Relaxed surfaces of CuInSTe (Cc)

Miller indices refer to the conventional cell with roughly a = 8.2 Å, b = 8.2 Å, c = 7.1 Å, beta = 125.2°. A slab's termination, or an adsorbate's site, needn't be the most stable one. Unless it was free, the lattice is the bulk crystal's, which may come from another functional.

A (11-1) slab (6 Cu, 6 In, 6 S and 6 Te atoms), relaxed in r2SCAN+rVV10 with the first 10 atoms held:
24
Lattice="5.7972 0 0 2.913 6.5075 0 0 0 29.1564" pbc="T T F"
Cu 3.592 5.004 11.619
Te 5.063 3.003 12.354
In 3.431 0.959 13.208
Te 8.17 5.518 13.83
In 6.492 3.495 14.642
S 2.153 1.572 15.238
Cu 3.927 6.165 15.799
S 4.951 4.225 16.437
Cu 3.593 2.409 16.803
Te 5.064 0.407 17.538
Te 5.01 5.695 7.065
Te 5.418 1.58 8.377
In 3.851 3.794 8.596
In 6.52 6.215 9.32
S 2.028 4.191 10.168
Cu 6.717 2.18 10.532
S 2.035 0.314 11.208
In 6.354 4.852 18.433
Te 2.391 2.881 19.095
In 0.575 0.905 19.955
S 4.997 5.405 20.501
Cu 4.265 3.29 20.806
Cu 3.618 0.174 21.302
S 5.094 1.579 21.933

A (010) slab (6 Cu, 6 In, 6 S and 6 Te atoms), relaxed in r2SCAN+rVV10:
24
Lattice="7.1298 0 0 2.3927 6.691 0 0 0 24.8728" pbc="T T F"
Te 7.232 2.414 6.946
S 4.602 6.096 7.12
In 4.994 3.826 7.707
Cu 0.242 0.012 7.917
Cu 5.912 6.414 8.929
S 8.155 5.888 9.205
In 8.251 3.368 9.358
Te 3.656 2.263 9.539
Te 4.796 5.693 11.239
In 6.954 0.076 11.263
S 7.063 2.577 11.451
Cu 4.847 3.136 11.679
Cu 1.282 3.136 13.194
S 3.499 2.577 13.421
In 3.389 0.076 13.61
Te 8.361 5.693 13.634
Te 7.221 2.263 15.334
In 4.686 3.368 15.515
S 4.59 5.888 15.668
Cu 2.348 6.414 15.944
Cu 3.807 0.012 16.955
In 1.429 3.826 17.166
S 8.167 6.096 17.753
Te 3.667 2.414 17.927

A (20-1) slab (6 Cu, 6 In, 6 S and 6 Te atoms), relaxed in r2SCAN+rVV10 with the first 8 atoms held:
24
Lattice="7.118 0 0 -2.3963 6.7026 0 0 0 24.9268" pbc="T T F"
Te 3.019 1.808 11.322
Cu 5.445 2.715 11.269
S 5.263 4.974 11.558
In 0.493 5.786 11.608
Cu 3.974 5.693 13.319
Te 6.408 1.58 13.372
S 1.786 5.104 13.607
In 1.812 2.619 13.658
Te -1.826 5.217 7.031
S 2.837 1.692 7.162
Cu 0.248 6.363 7.887
In 4.882 2.643 7.968
Cu 1.761 2.267 9.058
Te 1.687 4.882 9.279
S -0.469 1.821 9.502
In 4.226 6.011 9.498
Te -1.67 5.209 15.364
Cu 0.868 5.932 15.603
S 2.906 1.55 15.682
In 5.221 2.503 15.739
Cu 1.392 2.527 16.99
In 3.626 6.084 17.212
S -0.598 1.738 17.702
Te 1.372 4.877 17.926

A (110) slab (6 Cu, 6 In, 6 S and 6 Te atoms), relaxed in r2SCAN+rVV10 with the first 10 atoms held:
24
Lattice="5.7972 0 0 -2.8837 6.4945 0 0 0 29.4737" pbc="T T F"
Cu -1.871 4.258 11.915
Te 2.18 6.098 12.364
In 0.695 1.726 13.35
S -0.846 3.599 13.848
In 0.547 5.548 14.51
S 2.153 1.043 15.244
Cu 3.593 2.796 15.518
Te 2.374 4.87 16.44
Cu 1.014 0.338 17.109
Te -0.733 2.177 17.558
Te 2.101 3.601 6.983
S 4.851 1.043 8.489
In 3.187 5.439 8.63
In 0.547 2.911 9.155
S -0.665 4.97 10.079
Cu 3.674 0.245 10.256
Te 2.37 2.294 11.193
In 0.674 4.327 18.574
S -0.862 6.244 19.079
In 3.572 1.615 19.865
S 2.278 3.761 20.445
Cu -2.506 5.833 20.526
Cu 0.774 2.534 21.354
Te 4.974 0.884 22.122

A (221) slab (10 Cu, 10 In, 10 S and 10 Te atoms), relaxed in r2SCAN+rVV10 with the first 8 atoms held:
40
Lattice="5.7972 0 0 0.0301 16.4072 0 0 0 22.9028" pbc="T T F"
Cu 3.593 6.451 11.282
Te 2.18 12.671 11.358
S 2.038 0.524 11.5
In 3.431 2.582 11.51
Te 2.374 8.711 11.5
Cu 3.927 10.784 11.514
S 2.154 4.702 11.577
In 3.609 14.997 11.621
Te 2.17 4.694 6.977
Te 2.154 8.683 7.083
S 1.889 0.681 7.199
S 2.02 12.953 7.173
Cu 3.018 2.46 7.788
In 3.034 15.111 7.878
Cu 3.355 6.641 7.994
In 3.114 11.013 8.182
Cu 0.845 12.609 9.126
Te 5.061 2.378 9.276
In 0.81 4.694 9.337
Cu 1.163 0.538 9.355
In 0.549 8.662 9.374
Te 5.313 14.856 9.387
S 4.955 6.624 9.497
S 5.163 10.901 9.557
Te 5.179 6.522 13.382
Cu 0.887 0.291 13.542
Te 5.288 2.524 13.602
Cu 1.114 4.601 13.643
S 4.896 10.871 13.557
S 5.114 15.008 13.615
In 0.669 8.992 13.701
In 0.648 12.88 13.774
In 3.019 6.616 15.033
Cu 3.223 10.592 15.005
Cu 3.381 14.787 14.988
In 3.127 2.476 15.298
S 2.136 8.797 15.718
S 1.921 4.59 15.795
Te 1.9 0.199 15.937
Te 2.249 12.722 15.96

A (010) slab (6 Cu, 6 In, 6 S and 6 Te atoms), relaxed in r2SCAN+rVV10:
24
Lattice="7.1298 0 0 2.3927 6.691 0 0 0 25.0508" pbc="T T F"
Te 8.518 5.791 6.943
S 3.529 2.546 7.341
Cu 1.637 3.531 7.915
In 3.918 0.2 8.005
Cu 9.329 6.385 9.328
Te 7.126 2.317 9.361
In 4.613 3.501 9.359
S 4.539 5.978 9.472
Cu 5.982 6.538 11.159
S 8.183 5.88 11.266
Te 3.6 2.379 11.705
In 8.134 3.401 11.707
In 6.937 0.055 13.343
Te 4.796 5.725 13.346
S 6.986 2.535 13.785
Cu 4.786 3.193 13.891
S 3.343 2.633 15.579
In 3.416 0.155 15.692
Cu 8.132 3.04 15.722
Te 8.322 5.663 15.689
In 5.115 3.545 17.046
Cu 0.441 0.186 17.136
S 4.725 5.892 17.709
Te 7.322 2.445 18.108

A (001) slab (12 Cu, 12 In, 12 S and 12 Te atoms), relaxed in r2SCAN+rVV10 with the first 28 atoms held:
48
Lattice="8.1981 0 0 0 8.1987 0 0 0 31.8008" pbc="T T F"
S 1.964 2.998 11.54
Te 6.299 3.217 11.528
S 6.063 7.097 11.54
Te 2.2 7.316 11.528
In 6.018 0.915 12.993
Cu 2.258 1.256 12.989
In 1.919 5.014 12.993
Cu 6.357 5.355 12.989
Te 0.161 0.883 14.438
S 4.024 1.101 14.45
Te 4.26 4.982 14.438
S 8.123 5.201 14.45
Cu 4.318 2.843 15.899
In 8.078 3.184 15.902
Cu 0.219 6.943 15.899
In 3.979 7.284 15.902
Te 2.22 3.217 17.347
Te 6.319 7.316 17.347
S 6.084 2.998 17.359
S 1.985 7.097 17.359
In 1.939 0.915 18.812
Cu 6.378 1.256 18.808
In 6.039 5.014 18.812
Cu 2.279 5.355 18.808
Te 4.28 0.883 20.257
S 8.144 1.101 20.269
Te 0.181 4.982 20.257
S 4.045 5.201 20.269
In 1.603 7.971 6.625
Cu 6.389 0.965 8.339
Te 3.995 0.85 8.369
Te 0.904 5.009 8.441
S 0.264 1.134 8.648
S 3.404 5.229 8.704
Cu 0.252 3.012 10.026
In 3.927 3.126 9.994
Cu 4.224 6.992 10.03
In 8.106 7.261 10.032
Cu 0.25 2.799 21.723
In 4.131 3.198 21.825
Cu 4.282 6.901 21.817
In 8.035 7.37 21.807
S 2.109 2.656 23.174
S 6.018 7.392 23.206
Te 2.148 7.104 23.401
Te 6.421 2.884 23.533
In 0.79 4.702 23.499
Cu 6.354 5.311 23.532

A (010) slab (10 Cu, 10 In, 10 S and 10 Te atoms), relaxed in r2SCAN+rVV10 with the first 16 atoms held:
40
Lattice="7.1298 0 0 2.3927 6.691 0 0 0 33.0716" pbc="T T F"
Cu 1.298 3.2 13.23
S 3.511 2.603 13.385
In 3.474 0.134 13.571
Te 8.398 5.749 13.603
Te 7.202 2.404 15.369
In 4.67 3.479 15.401
S 4.707 5.948 15.588
Cu 2.494 6.546 15.742
Cu 6.059 6.546 17.329
S 8.272 5.948 17.484
Te 3.637 2.404 17.703
In 8.235 3.479 17.67
In 7.039 0.134 19.5
Te 4.833 5.749 19.468
S 7.076 2.603 19.687
Cu 4.863 3.2 19.841
Te 7.274 2.469 6.951
S 4.637 6.147 7.094
In 5.032 3.882 7.694
Cu 0.282 0.057 7.907
Cu 5.945 6.463 8.908
S 8.191 5.945 9.194
In 8.284 3.427 9.368
Te 3.687 2.312 9.513
In 7.004 0.135 11.243
Te 4.838 5.74 11.218
S 7.098 2.631 11.468
Cu 4.876 3.182 11.651
Cu 1.311 3.182 21.421
S 3.533 2.631 21.603
In 3.439 0.135 21.828
Te 8.403 5.74 21.854
Te 7.252 2.312 23.558
In 4.72 3.427 23.704
S 4.626 5.945 23.877
Cu 2.38 6.463 24.164
Cu 3.847 0.057 25.165
In 1.468 3.882 25.377
S 8.202 6.147 25.977
Te 3.709 2.469 26.12

A (010) slab (10 Cu, 10 In, 10 S and 10 Te atoms), relaxed in r2SCAN+rVV10 with the first 16 atoms held:
40
Lattice="7.1298 0 0 2.3927 6.691 0 0 0 33.2495" pbc="T T F"
In 7.039 0.134 13.44
Te 4.833 5.749 13.408
S 7.076 2.603 13.627
Cu 4.863 3.2 13.781
Cu 1.298 3.2 15.369
S 3.511 2.603 15.523
In 3.474 0.134 15.71
Te 8.398 5.749 15.742
Te 7.202 2.404 17.507
In 4.67 3.479 17.54
S 4.707 5.948 17.726
Cu 2.494 6.546 17.881
Cu 6.059 6.546 19.468
S 8.272 5.948 19.623
Te 3.637 2.404 19.841
In 8.235 3.479 19.809
Te 8.613 5.847 6.972
S 3.61 2.553 7.29
Cu 1.731 3.555 7.848
In 3.98 0.217 8.011
Te 7.2 2.358 9.274
In 4.685 3.53 9.303
Cu 9.393 6.43 9.373
S 4.613 6.002 9.504
Cu 6.048 6.541 11.204
S 8.272 5.953 11.333
Te 3.676 2.397 11.643
In 8.243 3.462 11.577
Te 4.872 5.743 21.607
In 7.046 0.117 21.672
S 7.075 2.608 21.916
Cu 4.852 3.195 22.045
S 3.417 2.657 23.745
In 3.489 0.185 23.947
Cu 8.196 3.084 23.877
Te 8.396 5.703 23.976
In 5.176 3.563 25.239
Cu 0.535 0.209 25.401
S 4.806 5.899 25.96
Te 7.417 2.502 26.278
